Relaxed surfaces of ErRhGe (Pnma)

Miller indices refer to the conventional cell with roughly a = 6.8 Å, b = 4.3 Å, c = 7.5 Å. A slab's termination, or an adsorbate's site, needn't be the most stable one. Unless it was free, the lattice is the bulk crystal's, which may come from another functional.

A (101) slab (8 Er, 8 Ge and 8 Rh atoms), relaxed in RPBE:
24
Lattice="4.3249 0 0 0 10.2958 0 0 0 23.6626" pbc="T T F"
Ge 1.081 7.379 7.641
Er 1.081 4.353 7.817
Er 3.244 9.541 7.782
Rh 3.244 2.43 8.399
Ge 1.081 1.246 8.556
Rh 3.244 6.842 8.79
Rh 1.081 9.079 9.626
Ge 3.244 4.436 9.868
Rh 1.081 3.165 10.442
Er 3.244 1.077 10.826
Er 1.081 6.27 10.86
Ge 3.244 8.35 10.866
Ge 1.081 1.946 12.796
Er 3.244 4.026 12.802
Er 1.081 9.219 12.836
Rh 3.244 7.131 13.22
Ge 1.081 5.86 13.795
Rh 3.244 1.216 14.037
Rh 1.081 3.454 14.872
Ge 3.244 9.05 15.106
Rh 1.081 7.866 15.264
Er 3.244 5.943 15.846
Er 1.081 0.755 15.88
Ge 3.244 2.917 16.022

A (101) slab with H added as an adsorbate (16 Er, 16 Ge, 1 H and 16 Rh atoms), relaxed in RPBE with the first 24 atoms held:
49
Lattice="8.6497 0 0 0 10.2958 0 0 0 23.6626" pbc="T T F"
Ge 1.081 7.379 6.391
Ge 5.406 7.379 6.391
Er 3.244 9.541 6.532
Er 7.568 9.541 6.532
Er 1.081 4.353 6.567
Er 5.406 4.353 6.567
Rh 3.244 2.43 7.149
Rh 7.568 2.43 7.149
Ge 1.081 1.246 7.306
Ge 5.406 1.246 7.306
Rh 3.244 6.842 7.54
Rh 7.568 6.842 7.54
Rh 1.081 9.079 8.376
Rh 5.406 9.079 8.376
Ge 3.244 4.436 8.618
Ge 7.568 4.436 8.618
Rh 1.081 3.165 9.192
Rh 5.406 3.165 9.192
Er 3.244 1.077 9.576
Er 7.568 1.077 9.576
Er 1.081 6.27 9.61
Er 5.406 6.27 9.61
Ge 3.244 8.35 9.616
Ge 7.568 8.35 9.616
Ge 5.406 1.941 11.544
Ge 1.081 1.951 11.531
Er 3.259 4.032 11.556
Er 7.553 4.032 11.556
Er 1.081 9.22 11.569
Er 5.406 9.215 11.583
Rh 3.215 7.121 11.975
Rh 7.597 7.121 11.975
Ge 1.081 5.863 12.541
Ge 5.406 5.855 12.575
Rh 3.243 1.215 12.778
Rh 7.569 1.215 12.778
Rh 1.081 3.436 13.599
Rh 5.406 3.437 13.627
Ge 3.227 9.045 13.798
Ge 7.585 9.045 13.798
Rh 5.406 7.873 13.992
Rh 1.081 7.802 14.132
Er 1.081 0.718 14.608
Er 5.406 0.724 14.616
Er 3.215 5.928 14.646
Er 7.597 5.928 14.646
Ge 3.237 2.907 14.757
Ge 7.575 2.907 14.757
H 1.081 6.75 15.526

A (101) slab with H added as an adsorbate (16 Er, 16 Ge, 1 H and 16 Rh atoms), relaxed in RPBE with the first 24 atoms held:
49
Lattice="8.6497 0 0 0 10.2958 0 0 0 23.6626" pbc="T T F"
Ge 1.081 7.379 6.391
Ge 5.406 7.379 6.391
Er 3.244 9.541 6.532
Er 7.568 9.541 6.532
Er 1.081 4.353 6.567
Er 5.406 4.353 6.567
Rh 3.244 2.43 7.149
Rh 7.568 2.43 7.149
Ge 1.081 1.246 7.306
Ge 5.406 1.246 7.306
Rh 3.244 6.842 7.54
Rh 7.568 6.842 7.54
Rh 1.081 9.079 8.376
Rh 5.406 9.079 8.376
Ge 3.244 4.436 8.618
Ge 7.568 4.436 8.618
Rh 1.081 3.165 9.192
Rh 5.406 3.165 9.192
Er 3.244 1.077 9.576
Er 7.568 1.077 9.576
Er 1.081 6.27 9.61
Er 5.406 6.27 9.61
Ge 3.244 8.35 9.616
Ge 7.568 8.35 9.616
Ge 5.406 1.97 11.624
Er 3.23 4 11.561
Er 7.582 4 11.561
Er 1.081 9.221 11.593
Er 5.406 9.188 11.606
Ge 1.081 2.01 11.69
Rh 3.252 7.118 11.972
Rh 7.56 7.118 11.972
Ge 1.081 5.887 12.448
Ge 5.406 5.881 12.48
Rh 3.264 0.898 12.617
Rh 7.548 0.898 12.617
Rh 5.406 3.702 13.787
Ge 3.245 8.94 13.939
Ge 7.567 8.94 13.939
Rh 1.081 3.812 13.982
Rh 1.081 7.841 13.988
Rh 5.406 7.818 14.037
Er 1.081 0.732 14.51
Er 5.406 0.694 14.534
Ge 3.274 2.755 14.532
Ge 7.539 2.755 14.532
Er 3.233 5.831 14.579
Er 7.579 5.831 14.579
H 1.081 4.757 15.361

A (101) slab with CH3 added as an adsorbate (1 C, 16 Er, 16 Ge, 3 H and 16 Rh atoms), relaxed in RPBE with the first 24 atoms held:
52
Lattice="8.6497 0 0 0 10.2958 0 0 0 23.6626" pbc="T T F"
Ge 1.081 7.379 6.391
Ge 5.406 7.379 6.391
Er 3.244 9.541 6.532
Er 7.568 9.541 6.532
Er 1.081 4.353 6.567
Er 5.406 4.353 6.567
Rh 3.244 2.43 7.149
Rh 7.568 2.43 7.149
Ge 1.081 1.246 7.306
Ge 5.406 1.246 7.306
Rh 3.244 6.842 7.54
Rh 7.568 6.842 7.54
Rh 1.081 9.079 8.376
Rh 5.406 9.079 8.376
Ge 3.244 4.436 8.618
Ge 7.568 4.436 8.618
Rh 1.081 3.165 9.192
Rh 5.406 3.165 9.192
Er 3.244 1.077 9.576
Er 7.568 1.077 9.576
Er 1.081 6.27 9.61
Er 5.406 6.27 9.61
Ge 3.244 8.35 9.616
Ge 7.568 8.35 9.616
Ge 1.081 1.944 11.519
Ge 5.406 1.941 11.542
Er 3.261 4.034 11.551
Er 7.552 4.034 11.551
Er 1.081 9.217 11.572
Er 5.406 9.213 11.588
Rh 3.215 7.127 11.977
Rh 7.598 7.127 11.977
Ge 1.081 5.858 12.557
Ge 5.406 5.868 12.58
Rh 3.242 1.223 12.774
Rh 7.57 1.223 12.774
Rh 1.081 3.427 13.581
Rh 5.406 3.442 13.622
Ge 3.225 9.046 13.797
Ge 7.588 9.046 13.797
Rh 5.406 7.876 14.012
Rh 1.082 7.796 14.131
Er 1.081 0.727 14.601
Er 5.406 0.728 14.612
Er 3.215 5.94 14.651
Er 7.598 5.938 14.651
Ge 3.237 2.909 14.754
Ge 7.575 2.909 14.754
C 1.076 6.701 16.148
H 1.073 5.581 16.214
H 0.22 7.035 16.77
H 1.931 7.029 16.773

A (101) slab with CH3 added as an adsorbate (1 C, 16 Er, 16 Ge, 3 H and 16 Rh atoms), relaxed in RPBE with the first 24 atoms held:
52
Lattice="8.6497 0 0 0 10.2958 0 0 0 23.6626" pbc="T T F"
Ge 1.081 7.379 6.391
Ge 5.406 7.379 6.391
Er 3.244 9.541 6.532
Er 7.568 9.541 6.532
Er 1.081 4.353 6.567
Er 5.406 4.353 6.567
Rh 3.244 2.43 7.149
Rh 7.568 2.43 7.149
Ge 1.081 1.246 7.306
Ge 5.406 1.246 7.306
Rh 3.244 6.842 7.54
Rh 7.568 6.842 7.54
Rh 1.081 9.079 8.376
Rh 5.406 9.079 8.376
Ge 3.244 4.436 8.618
Ge 7.568 4.436 8.618
Rh 1.081 3.165 9.192
Rh 5.406 3.165 9.192
Er 3.244 1.077 9.576
Er 7.568 1.077 9.576
Er 1.081 6.27 9.61
Er 5.406 6.27 9.61
Ge 3.244 8.35 9.616
Ge 7.568 8.35 9.616
Ge 1.081 1.925 11.538
Er 5.406 9.231 11.518
Ge 5.406 1.951 11.556
Er 3.227 4.02 11.557
Er 7.586 4.02 11.557
Er 1.081 9.204 11.571
Rh 3.231 7.142 11.963
Rh 7.581 7.142 11.963
Ge 5.406 5.838 12.531
Ge 1.081 5.892 12.596
Rh 3.233 1.207 12.787
Rh 7.579 1.207 12.787
Rh 1.081 3.436 13.611
Rh 5.406 3.441 13.647
Ge 3.273 9.052 13.694
Ge 7.539 9.052 13.694
Rh 5.406 7.861 13.97
Rh 1.081 7.92 14.247
Er 5.406 0.725 14.608
Er 3.277 5.901 14.593
Er 7.535 5.901 14.593
Er 1.081 0.659 14.695
Ge 3.225 2.882 14.777
Ge 7.588 2.882 14.777
C 1.081 8.86 16.259
H 0.178 9.455 16.533
H 1.984 9.455 16.533
H 1.081 8.04 16.991

A (101) slab with CH3 added as an adsorbate (1 C, 16 Er, 16 Ge, 3 H and 16 Rh atoms), relaxed in RPBE with the first 24 atoms held:
52
Lattice="8.6497 0 0 0 10.2958 0 0 0 23.6626" pbc="T T F"
Ge 1.081 7.379 6.391
Ge 5.406 7.379 6.391
Er 3.244 9.541 6.532
Er 7.568 9.541 6.532
Er 1.081 4.353 6.567
Er 5.406 4.353 6.567
Rh 3.244 2.43 7.149
Rh 7.568 2.43 7.149
Ge 1.081 1.246 7.306
Ge 5.406 1.246 7.306
Rh 3.244 6.842 7.54
Rh 7.568 6.842 7.54
Rh 1.081 9.079 8.376
Rh 5.406 9.079 8.376
Ge 3.244 4.436 8.618
Ge 7.568 4.436 8.618
Rh 1.081 3.165 9.192
Rh 5.406 3.165 9.192
Er 3.244 1.077 9.576
Er 7.568 1.077 9.576
Er 1.081 6.27 9.61
Er 5.406 6.27 9.61
Ge 3.244 8.35 9.616
Ge 7.568 8.35 9.616
Ge 1.081 1.934 11.537
Er 1.082 9.216 11.55
Er 5.405 9.234 11.532
Ge 5.406 1.952 11.553
Er 3.235 4.024 11.559
Er 7.576 4.024 11.559
Rh 3.217 7.141 11.968
Rh 7.593 7.141 11.966
Ge 5.406 5.851 12.537
Ge 1.08 5.872 12.603
Rh 3.236 1.218 12.779
Rh 7.577 1.217 12.78
Rh 1.081 3.423 13.612
Rh 5.406 3.441 13.645
Ge 3.261 9.055 13.712
Ge 7.551 9.055 13.706
Rh 5.407 7.873 13.971
Rh 1.082 7.883 14.202
Er 5.407 0.728 14.606
Er 3.279 5.912 14.606
Er 7.533 5.914 14.608
Er 1.081 0.637 14.65
Ge 3.224 2.882 14.776
Ge 7.588 2.884 14.776
C 1.063 8.44 16.336
H 1.032 9.525 16.634
H 0.181 8.036 16.858
H 1.957 8.075 16.864
